Relaxed structures: Hf3Pb on amorphous ZrO2

The learned potential PET-MAD made the oxide and the electrode by melting and quenching. DFT then relaxed the atoms toward forces of 0.1 eV/Å.

A periodic stack of oxide and electrode (Hf38O84Pb12Zr42), relaxed in r2SCAN:
176
Lattice="10.5 0 0 0 10.5 0 0 0 25.9926" pbc="T T T"
O 10.35 7.99 0.04
Zr 6.419 8.132 0.234
Zr 3.908 10.182 0.289
Zr 7.849 1.478 0.481
Zr 3.506 3.079 0.552
O 5.642 6.299 0.96
O 6.936 10.138 1.046
O 7.366 3.573 1.056
O 10.124 4.617 1.199
O 9.683 2.17 1.334
O 1.734 2.386 1.259
O 4.672 8.597 1.344
Zr 9.555 6.541 1.41
O 2.158 10.016 1.365
O 4.527 1.276 1.54
O 7.902 7.857 1.638
O 2.081 7.1 1.777
O 3.795 4.493 1.94
O 10.327 10.216 1.936
Zr 3.979 6.755 2.309
O 7.703 1.408 2.625
Zr 8.355 9.601 2.6
Zr 8.723 3.553 2.705
Zr 0.941 1.458 2.847
Zr 1.461 8.681 2.897
O 10.034 7.862 2.97
O 8.818 5.59 3.158
Zr 5.71 0.817 3.257
O 5.554 2.878 3.741
O 3.36 8.33 3.662
O 6.628 9.548 3.701
O 10.307 2.797 3.827
Zr 3.672 3.892 3.926
O 5.012 5.918 3.929
O 2.42 2.377 4.012
O 2.44 5.475 4.129
O 1.361 10.365 4.185
O 9.143 9.9 4.532
O 4.272 0.443 4.669
Zr 9.36 6.984 4.733
O 8.163 3.578 4.885
O 7.431 7.394 5.046
O 0.936 7.902 5.136
O 6.841 1.002 5.316
Zr 3.62 9.284 5.456
Zr 6.38 2.894 5.583
O 10.206 5.495 5.692
Zr 5.649 6.615 5.66
Zr 10.004 3.418 5.828
Zr 1.877 6.165 5.849
Zr 7.434 9.576 5.769
O 4.134 3.375 5.953
Zr 0.169 9.878 5.992
O 3.629 7.15 6.095
O 5.513 8.756 6.234
O 1.541 3.917 6.274
O 0.351 1.514 6.437
Zr 2.543 1.975 6.459
O 6.072 4.833 6.45
O 9.259 8.351 6.503
O 2.201 10.08 6.715
O 9.828 3.613 7.927
Hf 4.711 4.036 7.892
Pb 5.112 1.128 8.091
Hf 1.352 4.411 8.323
Hf 8.634 8.121 8.411
Hf 5.603 8.769 8.378
Hf 10.477 1.595 8.652
Hf 2.475 9.825 8.823
Pb 1.082 7.137 9.126
Pb 6.597 6.083 9.159
Hf 7.731 0.367 9.418
Hf 2.778 2.349 9.596
Hf 8.898 4.157 9.728
Hf 3.682 5.641 10.281
Hf 10.253 9.579 10.473
Hf 4.676 10.477 11.009
Hf 7.405 8.433 11.072
Pb 6.643 2.63 11.188
Hf 1.098 4.335 11.27
Hf 9.573 1.804 11.655
Hf 9.675 6.587 11.732
Hf 1.913 0.552 11.828
Hf 2.391 8.148 11.789
Hf 6.385 5.379 12.214
Hf 3.872 2.921 12.314
Hf 7.014 0.117 12.896
Pb 5.257 8.045 13.248
Hf 3.26 5.631 13.28
Hf 10.406 9.242 13.364
Pb 1.142 3.095 13.806
Hf 4.075 0.275 14.002
Hf 8.632 4.393 14.022
Hf 8.119 7.29 14.052
Hf 6.056 2.557 14.431
Hf 0.522 6.083 14.534
Pb 8.987 1.215 14.681
Hf 2.83 8.313 15.015
Hf 5.887 5.527 15.274
Hf 1.479 0.75 15.666
Hf 3.41 3.502 15.678
Hf 6.579 9.634 15.768
Pb 0.053 8.408 16.337
Hf 0.204 3.507 16.701
Hf 8.807 5.959 16.904
Pb 4.3 0.574 17.008
Pb 7.312 3.329 17.081
Hf 2.238 5.891 17.119
Pb 5.23 7.577 17.355
Pb 9.328 0.451 17.496
Hf 4.824 4.777 18.344
Hf 2.539 2.578 18.36
O 0.503 3.157 18.845
O 8.977 5.833 18.94
O 1.621 6.761 18.899
O 4.614 3.023 19.51
Zr 0.394 5.22 19.643
O 3.509 9.156 19.584
O 7.705 8.352 19.799
Zr 3.269 7.221 19.934
O 8.194 1.882 19.996
Zr 7.647 10.244 20.097
O 5.814 0.687 20.318
O 2.382 1.799 20.362
Zr 10.144 2.015 20.408
O 4.408 5.535 20.388
Zr 6.452 2.816 20.54
O 9.839 10.37 20.473
Zr 8.156 6.594 20.684
Zr 3.842 0.169 20.757
O 10.085 7.203 20.88
Zr 3.224 3.717 21.027
O 9.767 3.964 21.066
O 7.146 4.727 21.124
O 1.756 5.089 21.302
O 2.074 7.815 21.489
Zr 0.329 8.952 21.486
O 6.391 7.225 21.758
O 5.019 3.608 22.122
O 4.4 8.977 22.168
O 7.498 9.994 22.198
O 1.985 10.218 22.154
O 9.968 1.768 22.462
O 7.299 2.236 22.462
O 4.267 1.158 22.599
Zr 5.658 5.581 22.633
O 8.684 6.099 22.791
O 2.356 3.126 22.872
Zr 8.763 3.893 22.905
O 3.61 6.187 23.217
Zr 6.221 8.696 23.165
Zr 2.884 8.19 23.291
O 9.976 9.245 23.29
Zr 8.633 0.677 23.548
Zr 2.312 1.211 23.515
Zr 1.782 5.098 23.522
Zr 5.507 2.327 23.763
O 6.888 4.324 23.815
O 1.071 7.029 23.781
O 10.405 4.497 24.054
Zr 9.435 7.333 24.21
O 5.974 6.721 24.348
O 7.755 8.572 24.543
O 6.764 1.085 24.704
O 8.879 2.618 24.762
O 5.057 9.182 24.828
O 2.355 9.584 24.792
O 0.898 1.323 24.956
O 3.742 1.472 25.049
O 5.028 3.704 25.29
O 2.139 4.124 25.344
O 9.14 0.15 25.502
O 8.379 6.152 25.69
Zr 0.207 3.209 25.795
Zr 6.615 4.986 25.777
Zr 0.504 9.952 25.93

A periodic stack of oxide and electrode (Hf38O84Pb12Zr42), relaxed in r2SCAN:
176
Lattice="10.5 0 0 0 10.5 0 0 0 26.4561" pbc="T T T"
Zr 7.864 2.745 0.024
O 0.596 1.266 0.357
O 4.21 6.84 0.47
Zr 2.115 2.599 0.604
O 5.977 1.962 0.732
O 8.438 0.946 0.787
O 6.421 4.651 0.785
O 2.023 7.643 1.117
O 7.957 6.991 1.152
O 6.565 9.444 1.291
O 2.383 4.48 1.58
Zr 4.908 3.634 1.727
O 9.28 9.3 1.748
Zr 8.895 5.251 1.829
O 3.504 1.719 1.887
O 8.491 3.194 1.939
O 0.263 5.987 2.016
Zr 5.285 0.382 2.133
Zr 9.938 0.947 2.109
O 3.905 9.262 2.056
Zr 0.451 8.135 2.469
O 0.989 2.37 2.594
O 5.794 7.273 2.687
Zr 3.724 7.366 2.673
O 0.977 10.187 2.718
Zr 7.482 8.333 2.842
O 4.498 5.162 3.016
O 5.899 2.421 3.252
Zr 1.253 4.351 3.438
O 7.488 5.259 3.403
Zr 2.305 1.032 3.693
O 9.798 4.283 3.738
O 6.546 9.997 3.671
O 9.359 7.712 3.794
O 1.93 7.877 3.787
O 8.956 1.401 3.871
Zr 7.911 3.299 4.042
O 4.208 0.555 4.179
O 2.906 2.912 4.327
Zr 5.807 5.909 4.423
O 4.179 7.147 4.762
O 1.837 5.383 4.948
O 6.975 7.656 5.024
Zr 4.741 2.402 5.155
O 1.026 0.785 5.344
O 6.052 4.05 5.251
Zr 2.298 7.149 5.75
Zr 6.403 9.75 5.676
Zr 9.538 1.047 5.839
Zr 8.933 7.634 5.84
O 8.679 2.986 5.938
O 8.493 9.761 5.859
O 6.179 1.154 6.209
O 0.349 7.435 6.371
O 3.674 1.667 6.777
O 2.554 8.984 6.78
O 8.758 5.87 6.862
Zr 2.087 0.418 7.297
O 5.223 9.407 7.297
Hf 8.623 4.082 7.698
Hf 5.011 0.813 8.121
Hf 10.43 6.62 8.346
Hf 3.705 8.58 8.49
Pb 10.061 1.579 8.566
Pb 2.836 5.691 8.612
Pb 6.007 3.572 9.007
Pb 7.951 8.404 9.05
Pb 2.529 2.112 9.794
Hf 0.355 9.373 9.756
Hf 0.481 4.162 9.898
Hf 5.766 6.438 10.062
Hf 7.79 0.883 10.198
Hf 8.965 6.095 10.923
Hf 2.935 9.905 11.07
Hf 1.413 6.843 11.241
Hf 5.873 9.347 11.172
Hf 5.066 1.731 11.268
Hf 3.816 4.57 11.317
Hf 10.336 1.213 11.551
Hf 7.209 3.727 11.816
Hf 9.02 8.973 12.063
Hf 4.086 7.346 12.598
Pb 10.117 4.036 12.831
Hf 2.222 2.237 12.899
Hf 6.994 6.569 12.902
Hf 7.211 1.005 13.18
Hf 1.159 9.681 13.55
Hf 4.244 0.21 13.722
Hf 5.073 3.069 13.891
Pb 2.549 5.007 14.101
Hf 10.373 6.886 14.12
Hf 10.158 1.535 14.659
Hf 5.868 8.597 14.75
Hf 7.831 3.775 14.963
Pb 8.773 9.428 15.058
Hf 5.264 5.841 15.226
Hf 2.825 7.642 15.505
Hf 2.474 2.034 15.908
Hf 0.214 4.25 15.86
Hf 6.476 0.851 16.092
Hf 8.026 6.74 16.116
Hf 0.718 9.577 16.764
Pb 5.298 3.46 17.036
Pb 3.835 10.068 16.98
Hf 2.776 5.05 17.427
Pb 0.29 6.739 17.537
Pb 10.366 1.876 17.599
Hf 5.432 7.521 17.631
Hf 7.956 9.263 18.079
Zr 6.469 1.538 19.251
O 8.025 0.195 19.547
O 7.737 3.034 19.483
O 2.871 4.928 19.5
O 5.338 6.803 19.537
Zr 4.831 4.883 20.131
O 4.975 2.85 20.209
O 7.832 8.315 20.348
O 0.447 10.286 20.425
O 5.457 0.213 20.598
O 0.204 3.285 20.572
O 1.472 7.154 20.596
Zr 5.65 8.682 20.551
Zr 1.112 5.236 20.781
O 9.507 5.553 20.87
Zr 8.67 3.591 21.075
Zr 9.069 9.998 21.159
O 2.764 0.421 21.407
O 6.951 5.126 21.417
Zr 1.794 8.959 21.442
Zr 1.003 1.621 21.54
O 3.839 8.344 21.504
O 9.262 1.534 21.836
Zr 4.363 1.615 21.799
O 2.646 2.947 21.784
Zr 8.256 6.85 21.789
O 9.857 8.261 22.041
O 6.691 2.466 22.137
O 4.394 5.302 22.096
O 6.226 7.789 22.452
O 7.676 10.119 22.709
O 1.024 4.956 22.857
O 0.702 10.192 23.004
O 8.509 3.961 23.222
Zr 6.167 4.279 23.194
Zr 3.889 7.01 23.169
O 1.979 7.8 23.184
O 0.826 2.33 23.446
O 4.935 0.502 23.522
Zr 7.902 1.556 23.502
O 4.448 3.052 23.55
O 9.112 6.591 23.705
Zr 2.454 3.658 23.766
Zr 6.129 9.334 23.904
Zr 0.144 8.142 24.048
Zr 9.95 4.858 24.438
O 3.084 5.625 24.569
O 5.981 5.739 24.557
O 4.399 8.325 24.625
Zr 0.666 0.751 24.808
O 6.653 2.878 24.773
O 9.241 1.983 24.97
O 6.993 0.33 25.1
O 2.609 1.756 25.125
O 9.678 9.581 25.109
Zr 4.872 1.74 25.303
O 7.017 8.182 25.349
O 0.532 6.581 25.382
O 1.744 9.465 25.409
O 1.224 4.045 25.599
O 8.952 4.587 26.219
O 3.991 3.424 26.336
O 4.455 0.073 26.402
Zr 2.14 5.817 26.371
Zr 6.199 6.509 26.39
Zr 3.359 8.944 26.35
Zr 8.112 9.588 26.42

A periodic stack of oxide and electrode (Hf38O84Pb12Zr42), relaxed in r2SCAN:
176
Lattice="10.5 0 0 0 10.5 0 0 0 25.7941" pbc="T T T"
O 4.461 2.556 0.029
Zr 3.86 7.381 0.22
O 2.514 0.588 0.346
Zr 6.764 5.732 0.515
Zr 8.873 9.067 0.509
O 1.049 2.896 0.644
Zr 9.768 4.171 0.595
O 4.866 9.208 0.554
O 8.43 2.459 0.68
O 10.49 0.048 1.093
Zr 6.347 2.356 1.147
O 2.11 8.148 1.133
O 7.313 7.878 1.329
O 0.654 5.272 1.497
O 4.989 6.377 1.558
O 3.096 4.253 1.711
O 9.905 7.929 1.774
O 7.846 10.323 1.813
O 6.088 4.201 1.891
O 5.171 0.975 2.013
O 8.3 5.423 1.987
Zr 1.895 9.969 1.951
Zr 9.336 1.313 2.407
Zr 5.996 9.384 2.363
Zr 1.094 6.812 2.637
O 9.83 3.291 2.684
Zr 1.533 3.399 2.785
O 1.208 1.28 3.089
O 7.394 2.117 3.075
O 3.795 9.713 3.08
Zr 4.247 5.078 3.223
Zr 8.367 7.286 3.207
O 3.117 6.912 3.273
Zr 7.637 4.159 3.532
O 1.343 9.124 3.737
O 3.469 2.902 3.8
O 6.304 7.889 3.768
O 1.54 4.926 4.029
O 10.24 6.876 4.042
Zr 4.337 1.102 4.102
O 6.177 10.436 4.211
O 9.327 0.755 4.325
O 5.804 4.421 4.378
O 8.093 5.779 4.61
Zr 3.14 8.398 4.65
O 8.53 8.627 4.786
Zr 0.837 0.516 5.07
Zr 7.462 1.357 5.141
O 3.814 5.437 5.331
O 2.943 0.175 5.437
O 8.151 3.246 5.375
O 5.453 2.039 5.535
O 1.762 7.446 5.83
Zr 6.727 8.624 5.839
O 0.751 2.281 5.918
Zr 9.979 7.687 5.98
O 4.604 8.794 6.013
Zr 1.886 5.44 6.147
Zr 4.81 3.907 6.292
O 0.148 9.602 6.296
O 7.222 0.001 6.61
Zr 8.283 4.989 6.618
O 10.326 5.618 6.612
O 7.933 7.069 6.756
O 2.816 3.723 7.107
O 6.407 4.602 7.254
Hf 3.641 9.971 7.546
Hf 1.215 2.521 7.8
Hf 10.424 9.682 8.301
Hf 7.237 10.458 8.618
Pb 4.996 7.245 8.682
Hf 8.19 7.606 8.766
Pb 8.743 2.867 8.87
Hf 10.493 5.522 8.867
Pb 4.687 1.913 9.072
Hf 3.002 4.838 9.078
Hf 6.318 4.563 9.405
Hf 2.103 7.787 9.633
Hf 2.007 0.246 9.932
Hf 4.546 9.656 10.531
Hf 9.57 0.737 10.566
Pb 1.348 3.004 10.842
Pb 8.57 6.041 11.318
Pb 7.351 9.157 11.294
Hf 6.561 1.662 11.574
Hf 10.294 8.466 11.632
Hf 4.383 3.74 11.671
Hf 1.595 5.79 11.786
Hf 4.695 6.647 11.791
Hf 9.064 3.317 12.179
Hf 3.528 1.227 12.625
Hf 1.017 0.29 12.876
Hf 2.68 8.423 12.935
Hf 6.664 4.893 13.309
Hf 8.675 0.417 13.402
Hf 5.408 9.802 13.446
Hf 1.155 3.062 13.898
Hf 7.791 7.796 14.047
Hf 3.402 5.043 14.099
Hf 10.106 5.599 14.124
Hf 5.498 2.287 14.43
Hf -0.001 8.662 14.764
Hf 4.954 7.435 14.935
Hf 8.534 3.141 15.163
Hf 3.176 10.306 15.39
Hf 7.099 10.445 15.777
Pb 2.216 6.988 15.96
Pb 0.015 1.046 16.056
Pb 5.481 4.772 16.211
Pb 2.955 2.514 16.684
Hf 8.244 5.745 16.659
Hf 0.573 4.383 16.77
Pb 8.74 8.55 17.265
Pb 6.381 2.159 17.584
Hf 5.841 8.297 17.599
Hf 1.317 9.217 17.691
O 7.797 5.334 18.704
O 0.595 4.462 18.817
O 4.523 9.158 18.993
Zr 5.797 5.036 19.223
O 1.969 7.917 19.16
O 0.239 9.963 19.17
Zr 3.747 0.663 19.34
O 5.784 7.093 19.429
O 3.716 5.444 19.537
Zr 2.355 3.906 19.84
Zr 9.351 4.779 19.84
O 8.688 2.764 20.038
O 7.995 0.238 20.08
O 9.887 6.71 20.125
Zr 3.744 7.477 20.128
Zr 9.897 1.015 20.237
O 3.563 2.474 20.163
Zr 6.43 9.398 20.195
O 5.498 0.692 20.511
Zr 0.469 8.238 20.605
O 2.643 10.299 20.777
Zr 6.993 2.026 20.935
O 0.705 2.549 20.924
O 6.213 4.046 20.916
O 4.758 8.69 21.539
O 10.364 10.053 21.558
O 2.026 4.749 21.678
O 2.222 7.651 21.732
O 9.395 4.65 22
O 4.648 6.19 22.117
O 7.268 8.868 22.139
O 8.492 1.193 22.402
O 10.07 7.836 22.531
Zr 2.874 9.609 22.639
Zr 0.583 3.61 22.676
O 6.474 2.56 22.884
O 7.181 6.086 22.863
Zr 5.816 4.474 23.035
Zr 5.784 7.648 23.025
Zr 8.999 9.593 22.978
Zr 2.73 6.059 23.195
Zr 9.237 6.238 23.398
O 4.284 0.122 23.564
O 3.917 4.328 23.687
O 0.706 5.441 23.754
O 1.321 10.233 23.804
O 3.605 7.941 23.93
O 1.863 2.574 24.002
Zr 7.936 2.037 24.245
O 9.832 2.929 24.361
O 8.553 8.188 24.511
O 9.187 0.258 24.728
O 5.664 6.752 24.896
Zr 0.718 1.15 25.043
O 6.703 4.011 24.999
O 6.511 1.014 25.306
O 8.795 5.584 25.294
O 2.807 5.81 25.29
Zr 4.474 0.516 25.44
Zr 2.904 3.723 25.481
